Relaxed crystal structures

LiNi3AlO5 (Cm), relaxed in r2SCAN:
{"group": "Cm", "cell": {"a": 9.732, "b": 2.879, "c": 7.157, "beta": 120.49}, "sites": [["Ni", "2a", 0, 0, 0], ["Ni", "2a", 0.1945, 0, 0.7832], ["Al", "2a", 0.3897, 0, 0.5817], ["Li", "2a", 0.592, 0, 0.3793], ["Ni", "2a", 0.7971, 0, 0.1903], ["O", "2a", 0.9816, 0, 0.504], ["O", "2a", 0.2075, 0, 0.3028], ["O", "2a", 0.3915, 0, 0.0825], ["O", "2a", 0.5838, 0, 0.8694], ["O", "2a", 0.8067, 0, 0.6823]]}

Mg2Ni3O5 (C2/m), relaxed in r2SCAN:
{"group": "C2/m", "cell": {"a": 9.807, "b": 2.963, "c": 7.205, "beta": 119.4}, "sites": [["Ni", "2a", 0, 0, 0], ["Ni", "4i", 0.2016, 0, 0.8009], ["Mg", "4i", 0.4021, 0, 0.6019], ["O", "2c", 0, 0, 0.5], ["O", "4i", 0.199, 0, 0.3006], ["O", "4i", 0.3992, 0, 0.0994]]}

NiRu2B2 (P4/mbm), relaxed in r2SCAN:
{"group": "P4/mbm", "cell": {"a": 5.362, "c": 3.349}, "sites": [["Ru", "4h", 0.1746, 0.6746, 0.5], ["B", "4g", 0.3777, 0.8777, 0], ["Ni", "2a", 0, 0, 0]]}

Mg2Ni3O5 (C2/m), relaxed in r2SCAN:
{"group": "C2/m", "cell": {"a": 9.367, "b": 4.191, "c": 6.603, "beta": 135.05}, "sites": [["Ni", "2a", 0, 0, 0], ["Ni", "4i", 0.3988, 0, 0.2005], ["Mg", "4i", 0.7977, 0, 0.3957], ["O", "2b", 0, 0.5, 0], ["O", "4i", 0.9011, 0, 0.201], ["O", "4i", 0.3, 0, 0.4006]]}
